Relaxed point defects in TaTeCl9 (C2/c)

Each is one defect in a periodic cell, named by the atoms that it adds and removes. Nearby atoms may have rearranged, and its site needn't be the most stable one. Unless it was free, the lattice is the bulk crystal's, which may come from another functional.

One interstitial H atom (Cl72HTa8Te8, charge +1), loosely relaxed in r2SCAN+rVV10:
89
Lattice="-10.7667 -3.1126 -0.129 0 -12.4505 0 -5.576 0 18.2998" pbc="T T T"
H -10.471 -3.047 -0.033
Cl -3.094 -10.005 0.433
Cl -3.084 -3.841 0.399
Cl -9.306 -15.04 0.508
Cl -9.191 -8.735 0.937
Cl -4.54 -12.969 1.041
Cl -4.637 -6.743 1.121
Cl -10.789 -5.687 1.527
Cl -10.826 -11.932 1.677
Ta -3.957 -11.11 2.225
Cl -5.987 -10.084 2.173
Ta -3.879 -4.907 2.248
Cl -5.887 -3.79 2.251
Cl -1.738 -5.986 2.601
Cl -1.741 -12.122 2.686
Te -9.92 -7.47 2.769
Te -10.009 -13.73 2.867
Cl -7.825 -12.956 2.867
Cl -7.867 -6.434 3.053
Cl -3.158 -9.347 3.721
Cl -2.985 -3.144 3.688
Cl -4.639 -12.372 4.239
Cl -4.567 -6.087 4.327
Cl -9.017 -9.264 4.753
Cl -9.012 -3.163 4.773
Cl -10.593 -12.61 5.017
Cl -10.625 -6.309 5.326
Cl -5.84 -9.602 5.964
Cl -5.672 -3.236 5.979
Te -3.765 -10.555 6.25
Te -3.625 -4.284 6.282
Cl -11.8 -2.896 6.417
Cl -11.83 -9.115 6.499
Cl -7.752 -13.155 6.612
Cl -7.708 -6.884 6.745
Ta -9.663 -14.405 6.801
Ta -9.699 -8.023 6.812
Cl -2.892 -8.729 7.403
Cl -2.788 -2.512 7.556
Cl -8.914 -9.83 7.967
Cl -4.432 -11.803 8.115
Cl -4.398 -5.557 8.083
Cl -8.895 -3.593 8.107
Cl -10.527 -13.037 8.397
Cl -10.466 -6.923 8.65
Cl -5.883 -8.663 9.546
Cl -5.867 -2.486 9.736
Cl -11.981 -3.774 10.014
Cl -11.965 -9.993 10.064
Cl -7.453 -11.978 10.186
Cl -7.412 -5.744 10.217
Cl -13.54 -13.052 10.63
Cl -13.535 -6.832 10.756
Cl -8.639 -8.68 11.449
Ta -6.642 -7.551 11.385
Ta -6.669 -1.224 11.463
Cl -8.629 -2.416 11.596
Cl -4.52 -12.671 11.747
Cl -4.505 -6.472 11.685
Te -12.701 -11.268 11.885
Te -12.633 -5.017 11.9
Cl -10.56 -6.003 12.128
Cl -10.64 -12.287 12.164
Cl -5.724 -9.265 12.871
Cl -5.759 -2.948 13.106
Cl -7.319 -6.297 13.428
Cl -7.312 -12.404 13.46
Cl -11.771 -9.465 13.857
Cl -11.652 -3.214 13.875
Cl -13.192 -6.215 14.424
Cl -13.33 -12.426 14.462
Cl -8.474 -9.111 15.144
Te -6.415 -8.083 15.408
Cl -8.484 -2.617 15.355
Cl -14.505 -3.404 15.492
Te -6.329 -1.78 15.455
Cl -14.585 -9.603 15.6
Cl -10.424 -11.776 15.896
Ta -12.436 -10.673 15.914
Cl -10.314 -5.528 15.906
Ta -12.33 -4.459 15.897
Cl -5.541 -9.876 16.638
Cl -5.483 -3.637 16.551
Cl -11.686 -8.85 17.07
Cl -11.667 -2.624 17.086
Cl -7.125 -6.83 17.259
Cl -6.893 -0.567 17.566
Cl -13.162 -5.566 17.709
Cl -13.218 -11.774 17.76

One interstitial H atom (Cl72HTa8Te8, charge -1), loosely relaxed in r2SCAN+rVV10:
89
Lattice="-10.7667 -3.1126 -0.129 0 -12.4505 0 -5.576 0 18.2998" pbc="T T T"
Cl -3.169 -9.898 0.467
Cl -2.912 -3.64 0.469
Cl -9.104 -14.719 0.638
H -9.693 -6.887 0.605
Cl -4.582 -6.551 0.912
Cl -4.625 -12.866 1.001
Cl -9.023 -9.424 1.231
Cl -10.93 -12.059 1.769
Te -9.787 -7.294 2.207
Ta -3.793 -4.846 2.221
Cl -5.783 -3.678 2.219
Ta -3.968 -11.075 2.258
Cl -5.971 -10 2.319
Cl -10.487 -4.923 2.254
Cl -1.734 -5.995 2.515
Te -9.846 -13.87 2.701
Cl -1.841 -12.055 2.671
Cl -7.616 -6.648 2.734
Cl -7.836 -12.775 3.048
Cl -3.156 -9.334 3.823
Cl -2.904 -3.178 3.78
Cl -4.664 -12.397 4.244
Cl -4.563 -6.106 4.18
Cl -9.125 -9.227 4.832
Cl -8.908 -3.144 4.911
Cl -10.581 -12.683 5.166
Cl -10.589 -6.285 5.418
Cl -5.831 -9.688 6.036
Cl -5.678 -3.333 5.964
Te -3.723 -10.614 6.262
Te -3.611 -4.374 6.277
Cl -11.835 -2.918 6.496
Cl -11.942 -9.047 6.602
Ta -9.681 -14.313 6.798
Cl -7.72 -13.118 6.797
Ta -9.688 -7.974 6.757
Cl -7.647 -6.914 6.808
Cl -2.867 -8.77 7.402
Cl -2.772 -2.568 7.48
Cl -9.014 -9.817 8.022
Cl -4.412 -5.588 8.129
Cl -8.971 -3.586 8.113
Cl -4.368 -11.844 8.17
Cl -10.536 -13.094 8.553
Cl -10.444 -6.905 8.686
Cl -5.918 -8.717 9.568
Cl -5.918 -2.452 9.554
Cl -11.984 -9.993 10.033
Cl -11.986 -3.78 10.048
Cl -7.422 -5.779 10.226
Cl -7.468 -12.002 10.278
Cl -13.563 -13.051 10.66
Cl -13.563 -6.85 10.664
Ta -6.68 -7.591 11.385
Ta -6.664 -1.362 11.397
Cl -8.684 -8.687 11.475
Cl -8.659 -2.485 11.514
Cl -4.537 -12.713 11.706
Cl -4.526 -6.523 11.7
Te -12.707 -11.24 11.863
Te -12.713 -5.043 11.869
Cl -10.64 -12.251 12.173
Cl -10.652 -6.049 12.19
Cl -5.772 -9.31 12.883
Cl -5.712 -3.082 12.854
Cl -7.336 -6.316 13.432
Cl -7.316 -12.58 13.493
Cl -11.803 -9.397 13.823
Cl -11.771 -3.172 13.773
Cl -13.352 -12.38 14.442
Cl -13.355 -6.123 14.491
Cl -8.463 -9.106 15.166
Cl -8.354 -2.98 15.175
Te -6.403 -8.067 15.43
Te -6.336 -1.863 15.424
Cl -14.6 -9.575 15.58
Cl -14.549 -3.263 15.552
Cl -10.418 -11.696 15.816
Cl -10.42 -5.483 15.81
Ta -12.449 -10.623 15.9
Ta -12.406 -4.338 15.877
Cl -5.556 -9.802 16.741
Cl -5.444 -3.606 16.727
Cl -11.586 -2.517 16.973
Cl -11.726 -8.797 17.06
Cl -7.145 -6.747 17.212
Cl -7.1 -0.558 17.2
Cl -13.16 -11.781 17.709
Cl -13.149 -5.364 17.76

One interstitial H atom (Cl72HTa8Te8, atomic moments summing to 0.7 μB), loosely relaxed in r2SCAN+rVV10:
89
Lattice="-10.7667 -3.1126 -0.129 0 -12.4505 0 -5.576 0 18.2998" pbc="T T T"
Cl -3.076 -3.845 0.348
Cl -3.09 -10.064 0.403
Cl -8.92 -2.825 0.666
Cl -9.116 -8.628 1.021
H -9.586 -3.886 1.041
Cl -4.572 -6.757 1.072
Cl -4.611 -12.96 1.164
Cl -10.78 -11.755 1.299
Cl -10.846 -5.603 1.418
Ta -3.845 -4.916 2.207
Cl -5.848 -3.805 2.222
Ta -3.836 -11.123 2.28
Cl -5.828 -9.986 2.329
Cl -1.687 -12.164 2.602
Cl -1.687 -5.934 2.581
Te -9.936 -7.345 2.792
Te -10.115 -13.317 2.902
Cl -7.993 -12.409 3.134
Cl -7.937 -6.203 3.055
Cl -2.905 -9.349 3.707
Cl -2.981 -3.131 3.662
Cl -4.53 -6.117 4.269
Cl -4.491 -12.3 4.366
Cl -9.035 -9.113 4.658
Cl -9.226 -2.753 4.782
Cl -10.614 -6.164 5.342
Cl -10.662 -12.271 5.757
Cl -5.706 -9.427 5.942
Cl -5.775 -3.274 5.887
Te -3.699 -4.243 6.222
Te -3.648 -10.436 6.328
Cl -11.849 -8.995 6.425
Cl -11.924 -15.162 6.677
Cl -7.713 -6.831 6.74
Ta -9.725 -7.925 6.791
Cl -7.684 -13.094 6.897
Ta -9.739 -14.107 6.96
Cl -2.876 -2.423 7.43
Cl -2.881 -8.658 7.638
Cl -8.944 -9.778 7.868
Cl -8.982 -3.602 7.928
Cl -4.468 -11.728 8.096
Cl -4.431 -5.498 8.064
Cl -10.484 -6.875 8.647
Cl -10.401 -13.176 8.931
Cl -5.891 -8.659 9.543
Cl -5.914 -2.432 9.528
Cl -11.983 -3.807 10.001
Cl -11.906 -10.026 10.146
Cl -7.405 -5.739 10.25
Cl -7.416 -11.953 10.255
Cl -13.575 -6.862 10.588
Cl -13.503 -13.092 10.756
Cl -8.639 -8.688 11.445
Ta -6.639 -7.56 11.393
Ta -6.648 -1.331 11.382
Cl -8.641 -2.459 11.464
Cl -4.489 -6.514 11.707
Cl -4.496 -0.282 11.672
Te -12.698 -5.085 11.826
Te -12.662 -11.288 11.974
Cl -10.636 -6.113 12.08
Cl -10.6 -12.287 12.304
Cl -5.727 -9.324 12.842
Cl -5.72 -3.082 12.84
Cl -7.284 -12.562 13.453
Cl -7.295 -6.357 13.46
Cl -11.709 -3.299 13.775
Cl -11.757 -9.492 13.961
Cl -13.286 -6.292 14.362
Cl -13.321 -12.467 14.51
Cl -8.447 -9.212 15.105
Cl -8.449 -2.948 15.101
Te -6.382 -8.207 15.405
Te -6.378 -1.952 15.39
Cl -14.514 -3.482 15.475
Cl -14.568 -9.679 15.701
Cl -10.366 -5.655 15.759
Ta -12.373 -4.544 15.82
Cl -10.413 -11.847 15.944
Ta -12.419 -10.738 16.003
Cl -5.533 -10.034 16.588
Cl -5.527 -3.772 16.584
Cl -11.611 -2.736 16.989
Cl -11.663 -8.93 17.17
Cl -7.138 -6.943 17.232
Cl -7.102 -0.695 17.24
Cl -13.129 -5.684 17.644
Cl -13.184 -11.87 17.83

One interstitial H atom (Cl72HTa8Te8, charge +1), relaxed in HSE06:
89
Lattice="-10.7667 -3.1126 -0.129 0 -12.4505 0 -5.576 0 18.2998" pbc="T T T"
H -10.378 -2.99 0.01
Cl -3.093 -3.845 0.436
Cl -9.225 -15.036 0.502
Cl -3.12 -10.003 0.468
Cl -9.225 -8.745 0.958
Cl -4.529 -12.968 1.067
Cl -4.618 -6.745 1.148
Cl -10.783 -5.713 1.557
Cl -10.845 -11.955 1.691
Ta -3.968 -11.12 2.243
Cl -5.992 -10.106 2.207
Ta -3.884 -4.913 2.269
Cl -5.893 -3.823 2.276
Cl -1.746 -5.966 2.635
Cl -1.758 -12.091 2.711
Te -9.93 -7.489 2.775
Te -10.027 -13.706 2.91
Cl -7.865 -12.939 2.883
Cl -7.884 -6.481 3.044
Cl -3.016 -3.153 3.714
Cl -3.186 -9.358 3.75
Cl -4.633 -12.372 4.253
Cl -4.56 -6.085 4.341
Cl -9.03 -9.276 4.762
Cl -9.007 -3.141 4.799
Cl -10.569 -12.584 4.961
Cl -10.607 -6.333 5.313
Cl -5.826 -9.621 5.968
Cl -5.655 -3.271 5.992
Te -3.769 -10.565 6.242
Te -3.62 -4.297 6.277
Cl -11.771 -2.874 6.403
Cl -11.826 -9.107 6.501
Cl -7.76 -13.177 6.614
Cl -7.712 -6.914 6.726
Ta -9.636 -14.448 6.832
Ta -9.699 -8.037 6.803
Cl -2.902 -8.753 7.382
Cl -2.799 -2.536 7.542
Cl -8.927 -9.829 7.966
Cl -4.419 -11.794 8.098
Cl -4.374 -5.56 8.065
Cl -8.887 -3.598 8.154
Cl -10.523 -13.032 8.352
Cl -10.458 -6.924 8.622
Cl -5.891 -8.661 9.575
Cl -5.863 -2.495 9.758
Cl -11.987 -9.99 10.093
Cl -11.99 -3.77 10.054
Cl -7.439 -12.002 10.172
Cl -7.394 -5.744 10.225
Cl -13.537 -13.024 10.643
Cl -13.513 -6.802 10.79
Ta -6.641 -7.539 11.399
Cl -8.633 -8.649 11.47
Ta -6.677 -1.232 11.469
Cl -8.633 -2.412 11.576
Cl -4.506 -6.483 11.69
Cl -4.533 -12.697 11.766
Te -12.711 -11.259 11.895
Te -12.63 -4.999 11.929
Cl -10.567 -5.963 12.145
Cl -10.664 -12.262 12.154
Cl -5.74 -9.244 12.888
Cl -5.8 -2.956 13.1
Cl -7.339 -12.413 13.424
Cl -7.306 -6.287 13.421
Cl -11.776 -9.468 13.843
Cl -11.658 -3.208 13.878
Cl -13.303 -12.417 14.442
Cl -13.161 -6.206 14.4
Cl -8.456 -9.061 15.143
Cl -8.471 -2.646 15.304
Te -6.405 -8.061 15.394
Te -6.355 -1.771 15.435
Cl -14.495 -3.432 15.455
Cl -14.577 -9.617 15.563
Cl -10.425 -11.746 15.875
Ta -12.432 -10.664 15.891
Cl -10.321 -5.502 15.888
Ta -12.333 -4.448 15.886
Cl -5.483 -3.614 16.498
Cl -5.55 -9.851 16.598
Cl -11.705 -8.846 17.043
Cl -11.686 -2.629 17.082
Cl -7.089 -6.823 17.236
Cl -6.936 -0.618 17.47
Cl -13.215 -11.764 17.723
Cl -13.159 -5.578 17.671

One interstitial H atom (Cl72HTa8Te8, atomic moments summing to 0.7 μB), relaxed in HSE06:
89
Lattice="-10.7667 -3.1126 -0.129 0 -12.4505 0 -5.576 0 18.2998" pbc="T T T"
Cl -3.089 -10.071 0.425
Cl -3.077 -3.847 0.371
Cl -8.927 -2.812 0.686
Cl -9.129 -8.623 1.057
Cl -4.556 -6.752 1.088
H -9.573 -3.869 1.054
Cl -4.595 -12.957 1.182
Cl -10.77 -11.772 1.321
Cl -10.838 -5.63 1.441
Ta -3.842 -4.917 2.217
Cl -5.841 -3.82 2.237
Ta -3.83 -11.126 2.291
Cl -5.817 -10.004 2.343
Cl -1.686 -12.146 2.62
Cl -1.69 -5.916 2.595
Te -9.943 -7.344 2.803
Te -10.12 -13.313 2.912
Cl -8.018 -12.42 3.133
Cl -7.957 -6.22 3.061
Cl -2.913 -9.359 3.715
Cl -2.995 -3.14 3.672
Cl -4.52 -6.108 4.27
Cl -4.48 -12.289 4.369
Cl -9.043 -9.1 4.659
Cl -9.24 -2.736 4.78
Cl -10.6 -6.17 5.334
Cl -10.655 -12.28 5.741
Cl -5.68 -9.439 5.942
Cl -5.754 -3.288 5.879
Te -3.696 -4.245 6.207
Te -3.641 -10.439 6.314
Cl -11.847 -8.975 6.416
Cl -11.92 -15.146 6.664
Cl -7.721 -6.844 6.724
Ta -9.729 -7.923 6.782
Cl -7.695 -13.107 6.884
Ta -9.743 -14.109 6.952
Cl -2.888 -2.442 7.407
Cl -2.888 -8.677 7.613
Cl -8.96 -9.768 7.856
Cl -8.995 -3.593 7.915
Cl -4.418 -5.487 8.03
Cl -4.45 -11.72 8.062
Cl -10.48 -6.871 8.627
Cl -10.402 -13.175 8.909
Cl -5.916 -2.431 9.549
Cl -5.892 -8.661 9.562
Cl -11.998 -3.815 10.034
Cl -11.922 -10.035 10.179
Cl -7.399 -11.958 10.27
Cl -7.387 -5.746 10.26
Cl -13.563 -6.845 10.606
Cl -13.493 -13.072 10.774
Ta -6.634 -7.559 11.4
Ta -6.643 -1.329 11.391
Cl -8.63 -8.67 11.456
Cl -8.631 -2.443 11.479
Cl -4.49 -6.532 11.715
Cl -4.496 -0.299 11.681
Te -12.702 -5.085 11.839
Te -12.668 -11.285 11.987
Cl -10.656 -6.097 12.084
Cl -10.622 -12.27 12.306
Cl -5.733 -3.074 12.848
Cl -5.74 -9.316 12.85
Cl -7.274 -12.573 13.454
Cl -7.283 -6.368 13.458
Cl -11.72 -3.313 13.775
Cl -11.77 -9.501 13.961
Cl -13.271 -6.284 14.352
Cl -13.309 -12.461 14.499
Cl -8.43 -9.198 15.098
Cl -8.431 -2.939 15.098
Te -6.382 -8.206 15.39
Te -6.377 -1.954 15.376
Cl -14.514 -3.501 15.469
Cl -14.571 -9.701 15.686
Cl -10.377 -5.639 15.747
Ta -12.378 -4.543 15.814
Cl -10.424 -11.833 15.932
Ta -12.425 -10.738 15.992
Cl -5.547 -10.012 16.571
Cl -5.54 -3.756 16.565
Cl -11.625 -2.744 16.978
Cl -11.684 -8.939 17.159
Cl -7.119 -6.958 17.203
Cl -7.085 -0.709 17.208
Cl -13.13 -5.684 17.625
Cl -13.183 -11.872 17.806

One interstitial H atom (Cl72HTa8Te8, charge -1), loosely relaxed in HSE06:
89
Lattice="-10.7667 -3.1126 -0.129 0 -12.4505 0 -5.576 0 18.2998" pbc="T T T"
Cl -3.171 -9.896 0.5
Cl -2.919 -3.642 0.502
H -9.723 -6.854 0.563
Cl -9.122 -14.71 0.668
Cl -4.568 -6.556 0.921
Cl -4.624 -12.861 1.017
Cl -9.029 -9.394 1.264
Cl -10.901 -12.062 1.78
Te -9.782 -7.28 2.191
Ta -3.791 -4.86 2.235
Cl -5.776 -3.701 2.235
Ta -3.969 -11.083 2.267
Cl -5.973 -10.018 2.329
Cl -10.491 -4.928 2.287
Cl -1.735 -5.975 2.541
Te -9.846 -13.867 2.718
Cl -1.841 -12.048 2.679
Cl -7.625 -6.679 2.719
Cl -7.849 -12.788 3.054
Cl -3.179 -9.345 3.827
Cl -2.924 -3.186 3.787
Cl -4.65 -12.386 4.246
Cl -4.566 -6.108 4.19
Cl -9.146 -9.231 4.829
Cl -8.904 -3.146 4.909
Cl -10.555 -12.693 5.158
Cl -10.586 -6.302 5.402
Cl -5.804 -9.703 6.039
Cl -5.655 -3.347 5.978
Te -3.713 -10.617 6.248
Te -3.6 -4.378 6.263
Cl -11.833 -2.9 6.482
Cl -11.933 -9.039 6.605
Ta -9.687 -7.98 6.748
Ta -9.681 -14.32 6.788
Cl -7.726 -13.13 6.795
Cl -7.647 -6.938 6.808
Cl -2.872 -8.791 7.385
Cl -2.78 -2.589 7.467
Cl -9.029 -9.81 8.013
Cl -4.347 -11.833 8.137
Cl -4.396 -5.583 8.095
Cl -8.988 -3.577 8.117
Cl -10.531 -13.086 8.516
Cl -10.434 -6.919 8.671
Cl -5.921 -8.714 9.586
Cl -5.918 -2.449 9.57
Cl -11.997 -10.003 10.051
Cl -12.008 -3.791 10.069
Cl -7.403 -5.784 10.234
Cl -7.454 -12.002 10.282
Cl -13.547 -13.028 10.668
Cl -13.551 -6.827 10.683
Ta -6.673 -7.588 11.396
Ta -6.66 -1.355 11.402
Cl -8.673 -8.672 11.482
Cl -8.651 -2.464 11.513
Cl -4.538 -12.725 11.706
Cl -4.526 -6.535 11.709
Te -12.707 -11.237 11.872
Te -12.716 -5.037 11.884
Cl -10.655 -12.233 12.158
Cl -10.67 -6.03 12.183
Cl -5.782 -9.294 12.898
Cl -5.734 -3.067 12.873
Cl -7.322 -6.327 13.435
Cl -7.31 -12.587 13.486
Cl -11.816 -9.408 13.824
Cl -11.78 -3.184 13.778
Cl -13.333 -12.37 14.427
Cl -13.336 -6.118 14.474
Cl -8.447 -9.092 15.178
Cl -8.349 -2.942 15.183
Te -6.401 -8.073 15.424
Te -6.335 -1.867 15.418
Cl -14.547 -3.286 15.542
Cl -14.599 -9.59 15.574
Cl -10.426 -11.676 15.807
Cl -10.426 -5.467 15.8
Ta -12.452 -10.62 15.889
Ta -12.41 -4.34 15.868
Cl -5.573 -9.798 16.725
Cl -5.469 -3.6 16.715
Cl -11.742 -8.803 17.046
Cl -11.607 -2.52 16.961
Cl -7.127 -6.756 17.182
Cl -7.083 -0.573 17.18
Cl -13.167 -11.77 17.695
Cl -13.153 -5.372 17.742

Sb in place of one Te atom (Cl72SbTa8Te7, charge +1), loosely relaxed in r2SCAN+rVV10:
88
Lattice="-10.7667 -3.1126 -0.129 0 -12.4505 0 -5.576 0 18.2998" pbc="T T T"
Cl -3.085 -3.874 0.351
Cl -2.927 -9.973 0.481
Cl -9.2 -8.734 0.948
Cl -9.28 -14.969 0.962
Cl -4.653 -6.748 1.124
Cl -4.057 -12.987 1.185
Cl -10.775 -5.655 1.503
Cl -10.871 -11.916 1.783
Cl -5.922 -10.186 2.053
Ta -3.875 -4.901 2.217
Cl -5.866 -3.766 2.241
Ta -3.848 -10.994 2.276
Cl -1.744 -5.989 2.587
Sb -9.907 -13.735 2.808
Te -9.939 -7.44 2.753
Cl -1.341 -11.886 2.921
Cl -7.842 -12.729 3.113
Cl -7.866 -6.443 3.058
Cl -3.151 -9.23 3.728
Cl -2.948 -3.144 3.653
Cl -4.382 -12.312 4.269
Cl -4.576 -6.066 4.317
Cl -9.221 -3.052 4.428
Cl -9.054 -9.268 4.751
Cl -10.697 -12.667 5.05
Cl -10.603 -6.282 5.338
Cl -5.658 -3.174 5.908
Cl -5.808 -9.596 6.005
Te -3.636 -4.265 6.256
Te -3.709 -10.476 6.354
Cl -7.806 -13.166 6.512
Cl -11.857 -9.082 6.498
Cl -11.851 -2.915 6.451
Cl -7.69 -6.931 6.744
Ta -9.759 -14.32 6.75
Ta -9.705 -8.028 6.815
Cl -2.89 -8.675 7.568
Cl -8.846 -3.714 7.642
Cl -2.789 -2.519 7.56
Cl -8.955 -9.849 7.97
Cl -4.456 -5.533 8.036
Cl -4.381 -11.799 8.139
Cl -10.446 -13.175 8.544
Cl -10.449 -6.912 8.65
Cl -5.89 -2.432 9.484
Cl -5.913 -8.665 9.556
Cl -11.975 -10.022 10.061
Cl -11.947 -3.791 10.055
Cl -7.419 -11.966 10.166
Cl -7.419 -5.73 10.24
Cl -13.54 -13.079 10.714
Cl -13.522 -6.838 10.758
Cl -8.683 -2.448 11.336
Ta -6.669 -1.337 11.337
Cl -8.682 -8.658 11.443
Ta -6.672 -7.555 11.405
Cl -4.515 -6.503 11.699
Cl -4.524 -0.28 11.66
Te -12.704 -11.259 11.92
Te -12.68 -5.011 11.939
Cl -10.63 -12.252 12.209
Cl -10.609 -5.988 12.255
Cl -5.788 -3.092 12.788
Cl -5.774 -9.301 12.863
Cl -7.346 -12.573 13.379
Cl -7.324 -6.33 13.458
Cl -11.807 -9.433 13.892
Cl -11.806 -3.164 13.924
Cl -13.377 -12.396 14.471
Cl -13.381 -6.13 14.46
Cl -8.466 -2.937 15.077
Cl -8.468 -9.174 15.16
Te -6.415 -8.137 15.438
Te -6.402 -1.928 15.358
Cl -14.606 -9.597 15.654
Cl -14.613 -3.345 15.674
Cl -10.461 -11.787 15.892
Ta -12.461 -10.661 15.938
Cl -10.472 -5.537 15.895
Ta -12.461 -4.398 15.963
Cl -5.564 -3.704 16.614
Cl -5.555 -9.889 16.725
Cl -11.683 -8.853 17.105
Cl -7.165 -6.848 17.246
Cl -11.696 -2.607 17.156
Cl -7.143 -0.639 17.171
Cl -13.219 -11.783 17.787
Cl -13.235 -5.544 17.783

Sb in place of one Te atom (Cl72SbTa8Te7, atomic moments summing to 0.8 μB), relaxed in r2SCAN+rVV10:
88
Lattice="-10.7667 -3.1126 -0.129 0 -12.4505 0 -5.576 0 18.2998" pbc="T T T"
Cl -2.938 -10.038 0.44
Cl -3.091 -3.854 0.36
Cl -9.241 -14.939 0.855
Cl -9.192 -8.666 0.92
Cl -4.318 -13.007 1.122
Cl -4.642 -6.741 1.115
Cl -10.771 -5.607 1.546
Cl -10.772 -11.786 1.65
Cl -5.839 -10.124 2.139
Ta -3.886 -4.893 2.226
Cl -5.883 -3.77 2.231
Ta -3.782 -11.1 2.265
Cl -1.753 -5.955 2.607
Sb -9.83 -13.643 2.727
Cl -1.575 -12.037 2.814
Te -9.935 -7.417 2.757
Cl -7.724 -12.698 3.08
Cl -7.862 -6.429 3.083
Cl -3.078 -9.278 3.717
Cl -2.99 -3.124 3.662
Cl -4.498 -12.332 4.299
Cl -4.591 -6.072 4.305
Cl -9.174 -3.055 4.612
Cl -9.071 -9.269 4.742
Cl -10.684 -12.597 5.208
Cl -10.62 -6.296 5.334
Cl -5.68 -3.197 5.932
Cl -5.747 -9.55 5.972
Te -3.663 -10.512 6.277
Te -3.651 -4.273 6.254
Cl -11.869 -9.089 6.507
Cl -11.888 -2.899 6.512
Cl -7.757 -13.152 6.622
Ta -9.748 -14.281 6.733
Cl -7.704 -6.934 6.741
Ta -9.711 -8.043 6.8
Cl -2.847 -8.723 7.538
Cl -2.793 -2.536 7.556
Cl -8.914 -3.657 7.809
Cl -8.956 -9.862 7.956
Cl -4.452 -5.56 8.036
Cl -4.394 -11.813 8.079
Cl -10.461 -13.154 8.574
Cl -10.452 -6.93 8.647
Cl -5.885 -2.448 9.498
Cl -5.903 -8.673 9.555
Cl -11.974 -10.015 10.071
Cl -11.948 -3.788 10.057
Cl -7.41 -11.977 10.174
Cl -7.418 -5.746 10.231
Cl -13.544 -13.077 10.714
Cl -13.52 -6.844 10.741
Ta -6.663 -1.346 11.336
Cl -8.676 -8.674 11.44
Ta -6.669 -7.564 11.395
Cl -8.673 -2.453 11.358
Cl -4.518 -6.503 11.705
Cl -4.518 -0.286 11.669
Te -12.703 -11.262 11.919
Te -12.679 -5.015 11.921
Cl -10.629 -12.254 12.216
Cl -10.607 -5.999 12.24
Cl -5.776 -3.094 12.804
Cl -5.769 -9.306 12.863
Cl -7.339 -12.574 13.389
Cl -7.329 -6.336 13.448
Cl -11.805 -9.433 13.894
Cl -11.793 -3.178 13.903
Cl -13.37 -12.399 14.482
Cl -13.365 -6.154 14.461
Cl -8.466 -9.173 15.149
Cl -8.473 -2.947 15.073
Te -6.411 -8.14 15.442
Te -6.416 -1.924 15.371
Cl -14.611 -3.357 15.62
Cl -14.601 -9.599 15.656
Cl -10.453 -11.783 15.886
Cl -10.469 -5.538 15.897
Ta -12.453 -10.662 15.954
Ta -12.465 -4.408 15.951
Cl -5.571 -3.697 16.632
Cl -5.546 -9.9 16.705
Cl -11.676 -8.849 17.105
Cl -11.704 -2.606 17.123
Cl -7.168 -6.855 17.246
Cl -7.173 -0.639 17.175
Cl -13.199 -11.773 17.798
Cl -13.24 -5.532 17.776
